Relaxed surfaces of AgRh5Sn2 (I41/amd)

Miller indices refer to the conventional cell with roughly a = 5.9 Å, c = 14.4 Å. A slab's termination, or an adsorbate's site, needn't be the most stable one. Unless it was free, the lattice is the bulk crystal's, which may come from another functional.

A (102) slab (8 Ag, 40 Rh and 16 Sn atoms), relaxed in r2SCAN:
64
Lattice="5.8775 0 0 0 18.5862 0 0 0 21.3456" pbc="T T F"
Ag 2.939 2.753 7.046
Ag 2.939 7.434 7.012
Sn 0 2.751 7.191
Sn 0 7.412 7.23
Sn 0 12.06 7.222
Sn 0 16.626 7.159
Rh 1.579 14.317 7.333
Rh 4.299 14.317 7.333
Rh 1.454 0.344 7.378
Rh 4.424 0.344 7.378
Rh 1.453 5.102 7.421
Rh 4.425 5.102 7.421
Rh 1.517 9.759 7.38
Rh 4.361 9.759 7.38
Rh 2.939 12.026 7.352
Rh 2.939 16.666 7.354
Rh 0 0.919 9.507
Sn 2.939 0.923 9.546
Rh 1.423 3.193 9.484
Rh 4.454 3.193 9.484
Rh 1.489 7.8 9.518
Rh 4.388 7.8 9.518
Ag 0 14.847 9.525
Rh 1.452 17.207 9.486
Rh 4.425 17.207 9.486
Rh 0 5.544 9.573
Sn 2.939 5.561 9.601
Ag 0 10.196 9.591
Sn 2.939 10.202 9.617
Rh 1.526 12.516 9.565
Rh 4.352 12.516 9.565
Sn 2.939 14.869 9.589
Sn 0 3.738 11.729
Sn 0 8.378 11.744
Rh 1.413 1.424 11.781
Rh 4.465 1.424 11.781
Ag 2.939 3.743 11.755
Rh 1.449 6.14 11.828
Rh 4.428 6.14 11.828
Rh 2.939 8.395 11.772
Sn 0 13.016 11.8
Rh 2.939 13.021 11.839
Sn 0 17.657 11.756
Ag 2.939 17.679 11.821
Rh 1.515 10.747 11.861
Rh 4.362 10.747 11.861
Rh 1.487 15.319 11.86
Rh 4.391 15.319 11.86
Rh 1.486 8.837 13.924
Rh 4.391 8.837 13.924
Rh 0 1.914 13.994
Rh 1.422 4.181 13.966
Rh 4.456 4.181 13.966
Rh 1.485 13.596 13.968
Rh 4.393 13.596 13.968
Rh 0 15.86 13.991
Rh 1.36 18.209 14.012
Rh 4.518 18.209 14.012
Sn 2.939 1.879 14.124
Sn 2.939 6.527 14.116
Sn 2.939 11.189 14.155
Sn 2.939 15.9 14.186
Ag 0 6.505 14.333
Ag 0 11.187 14.299

A (102) slab with H2O added as an adsorbate (16 Ag, 2 H, 1 O, 80 Rh and 32 Sn atoms), relaxed in r2SCAN with the first 64 atoms held:
131
Lattice="11.755 0 0 0 18.5862 0 0 0 21.3456" pbc="T T F"
Ag 2.939 2.753 5.796
Ag 8.816 2.753 5.796
Ag 2.939 7.434 5.762
Ag 8.816 7.434 5.762
Sn 0 2.751 5.941
Sn 5.877 2.751 5.941
Sn 0 16.626 5.909
Sn 5.877 16.626 5.909
Sn 0 7.412 5.98
Sn 5.877 7.412 5.98
Sn 0 12.06 5.972
Sn 5.877 12.06 5.972
Rh 1.454 0.344 6.128
Rh 4.424 0.344 6.128
Rh 7.331 0.344 6.128
Rh 10.301 0.344 6.128
Rh 1.517 9.759 6.13
Rh 4.361 9.759 6.13
Rh 7.394 9.759 6.13
Rh 10.238 9.759 6.13
Rh 2.939 12.026 6.102
Rh 8.816 12.026 6.102
Rh 1.579 14.317 6.083
Rh 4.299 14.317 6.083
Rh 7.456 14.317 6.083
Rh 10.176 14.317 6.083
Rh 2.939 16.666 6.104
Rh 8.816 16.666 6.104
Rh 1.453 5.102 6.171
Rh 4.425 5.102 6.171
Rh 7.33 5.102 6.171
Rh 10.302 5.102 6.171
Rh 1.423 3.193 8.234
Rh 4.454 3.193 8.234
Rh 7.301 3.193 8.234
Rh 10.332 3.193 8.234
Rh 1.452 17.207 8.236
Rh 4.425 17.207 8.236
Rh 7.33 17.207 8.236
Rh 10.303 17.207 8.236
Rh 0 0.919 8.257
Sn 2.939 0.923 8.296
Rh 5.877 0.919 8.257
Sn 8.816 0.923 8.296
Rh 0 5.544 8.323
Rh 5.877 5.544 8.323
Rh 1.489 7.8 8.268
Rh 4.388 7.8 8.268
Rh 7.367 7.8 8.268
Rh 10.266 7.8 8.268
Ag 0 10.196 8.341
Ag 5.877 10.196 8.341
Rh 1.526 12.516 8.315
Rh 4.352 12.516 8.315
Rh 7.403 12.516 8.315
Rh 10.229 12.516 8.315
Ag 0 14.847 8.275
Ag 5.877 14.847 8.275
Sn 2.939 14.869 8.339
Sn 8.816 14.869 8.339
Sn 2.939 5.561 8.351
Sn 8.816 5.561 8.351
Sn 2.939 10.202 8.367
Sn 8.816 10.202 8.367
Rh 1.411 1.426 10.53
Rh 4.465 1.426 10.529
Rh 7.292 1.427 10.53
Rh 10.339 1.428 10.529
Sn -0.001 3.741 10.477
Ag 2.937 3.74 10.504
Sn 5.881 3.739 10.477
Ag 8.814 3.747 10.503
Sn 0.005 8.376 10.487
Sn 5.854 8.393 10.531
Rh 8.823 8.398 10.514
Sn 0.003 13.018 10.547
Sn 5.876 13.02 10.547
Sn 5.878 17.66 10.503
Sn 11.753 17.661 10.504
Rh 1.449 6.138 10.571
Rh 4.431 6.128 10.565
Rh 10.304 6.14 10.577
Rh 7.328 6.154 10.571
Rh 2.969 8.396 10.554
Rh 1.517 10.739 10.605
Rh 4.357 10.75 10.617
Rh 7.395 10.746 10.605
Rh 10.244 10.752 10.608
Rh 2.934 13.026 10.586
Rh 8.816 13.023 10.587
Rh 1.485 15.325 10.608
Rh 4.389 15.324 10.607
Rh 7.364 15.321 10.607
Rh 10.267 15.32 10.607
Ag 2.938 17.682 10.568
Ag 8.816 17.679 10.567
Rh 5.877 1.913 12.743
Rh 11.749 1.908 12.742
Rh 1.418 4.167 12.717
Rh 4.456 4.175 12.713
Rh 7.302 4.18 12.714
Rh 10.33 4.176 12.714
Rh 1.46 8.838 12.674
Rh 7.399 8.837 12.675
Rh 10.279 8.838 12.666
Rh 1.478 13.607 12.718
Rh 4.389 13.599 12.714
Rh 7.363 13.6 12.716
Rh 10.272 13.598 12.716
Rh 5.877 15.861 12.737
Rh 11.75 15.864 12.737
Sn 2.922 6.513 12.836
Rh 4.362 8.852 12.775
Rh 1.356 18.207 12.76
Rh 4.519 18.208 12.759
Rh 7.237 18.207 12.759
Rh 10.393 18.207 12.76
Sn 2.938 1.872 12.874
Sn 8.814 1.876 12.874
Sn 8.822 6.522 12.864
Sn 2.917 11.21 12.889
Sn 8.824 11.194 12.899
Sn 2.939 15.903 12.935
Sn 8.815 15.9 12.934
Ag 5.88 6.499 13.046
Ag 5.891 11.198 13.022
Ag 11.753 6.497 13.085
Ag 11.752 11.192 13.052
O 4.747 8.918 15.093
H 5.655 8.605 15.201
H 4.193 8.22 15.462

A (102) slab with NH3 added as an adsorbate (16 Ag, 3 H, 1 N, 80 Rh and 32 Sn atoms), relaxed in r2SCAN with the first 64 atoms held:
132
Lattice="11.755 0 0 0 18.5862 0 0 0 21.3456" pbc="T T F"
Ag 2.939 2.753 5.796
Ag 8.816 2.753 5.796
Ag 2.939 7.434 5.762
Ag 8.816 7.434 5.762
Sn 0 2.751 5.941
Sn 5.877 2.751 5.941
Sn 0 16.626 5.909
Sn 5.877 16.626 5.909
Sn 0 7.412 5.98
Sn 5.877 7.412 5.98
Sn 0 12.06 5.972
Sn 5.877 12.06 5.972
Rh 1.454 0.344 6.128
Rh 4.424 0.344 6.128
Rh 7.331 0.344 6.128
Rh 10.301 0.344 6.128
Rh 1.517 9.759 6.13
Rh 4.361 9.759 6.13
Rh 7.394 9.759 6.13
Rh 10.238 9.759 6.13
Rh 2.939 12.026 6.102
Rh 8.816 12.026 6.102
Rh 1.579 14.317 6.083
Rh 4.299 14.317 6.083
Rh 7.456 14.317 6.083
Rh 10.176 14.317 6.083
Rh 2.939 16.666 6.104
Rh 8.816 16.666 6.104
Rh 1.453 5.102 6.171
Rh 4.425 5.102 6.171
Rh 7.33 5.102 6.171
Rh 10.302 5.102 6.171
Rh 1.423 3.193 8.234
Rh 4.454 3.193 8.234
Rh 7.301 3.193 8.234
Rh 10.332 3.193 8.234
Rh 1.452 17.207 8.236
Rh 4.425 17.207 8.236
Rh 7.33 17.207 8.236
Rh 10.303 17.207 8.236
Rh 0 0.919 8.257
Sn 2.939 0.923 8.296
Rh 5.877 0.919 8.257
Sn 8.816 0.923 8.296
Rh 0 5.544 8.323
Rh 5.877 5.544 8.323
Rh 1.489 7.8 8.268
Rh 4.388 7.8 8.268
Rh 7.367 7.8 8.268
Rh 10.266 7.8 8.268
Ag 0 10.196 8.341
Ag 5.877 10.196 8.341
Rh 1.526 12.516 8.315
Rh 4.352 12.516 8.315
Rh 7.403 12.516 8.315
Rh 10.229 12.516 8.315
Ag 0 14.847 8.275
Ag 5.877 14.847 8.275
Sn 2.939 14.869 8.339
Sn 8.816 14.869 8.339
Sn 2.939 5.561 8.351
Sn 8.816 5.561 8.351
Sn 2.939 10.202 8.367
Sn 8.816 10.202 8.367
Rh 4.462 1.422 10.517
Rh 7.293 1.422 10.517
Sn 0 3.733 10.49
Ag 2.944 3.744 10.493
Sn 5.878 3.738 10.471
Ag 8.811 3.744 10.494
Sn 0 8.379 10.495
Rh 2.94 8.398 10.522
Sn 5.877 8.384 10.496
Rh 8.815 8.398 10.522
Sn 0 13.02 10.548
Sn 5.878 13.022 10.547
Sn 0 17.668 10.503
Sn 5.878 17.654 10.502
Rh 1.403 1.433 10.551
Rh 10.353 1.433 10.552
Rh 1.453 6.141 10.576
Rh 4.429 6.144 10.576
Rh 7.326 6.143 10.576
Rh 10.302 6.14 10.576
Rh 1.515 10.75 10.61
Rh 10.239 10.75 10.61
Rh 4.362 10.751 10.61
Rh 7.393 10.751 10.61
Rh 2.939 13.023 10.586
Rh 8.816 13.022 10.586
Rh 1.487 15.324 10.608
Rh 4.388 15.322 10.609
Rh 7.367 15.322 10.609
Rh 10.268 15.323 10.607
Ag 2.935 17.682 10.565
Ag 8.821 17.683 10.566
Rh 5.877 1.912 12.73
Rh 1.448 4.196 12.703
Rh 4.455 4.188 12.705
Rh 7.298 4.188 12.705
Rh 10.31 4.196 12.704
Rh 1.484 8.841 12.674
Rh 4.391 8.842 12.675
Rh 7.365 8.842 12.675
Rh 10.27 8.841 12.674
Rh 1.487 13.595 12.715
Rh 4.393 13.594 12.716
Rh 7.362 13.595 12.716
Rh 10.268 13.595 12.715
Rh -0.001 15.849 12.735
Rh 5.877 15.856 12.741
Sn 2.961 1.871 12.836
Sn 8.792 1.871 12.834
Rh 1.363 18.175 12.765
Rh 4.52 18.199 12.756
Rh 7.233 18.2 12.757
Rh 10.394 18.178 12.767
Rh 0.003 1.91 12.87
Sn 2.94 6.535 12.866
Sn 8.815 6.533 12.866
Sn 2.938 11.189 12.903
Sn 8.817 11.189 12.903
Sn 2.942 15.896 12.938
Sn 8.814 15.898 12.938
Ag 0 11.189 13.048
Ag 5.878 11.189 13.048
Ag 0 6.504 13.086
Ag 5.878 6.511 13.084
N 11.748 2.096 15.017
H 11.702 3.074 15.291
H 10.945 1.614 15.406
H 0.831 1.688 15.415
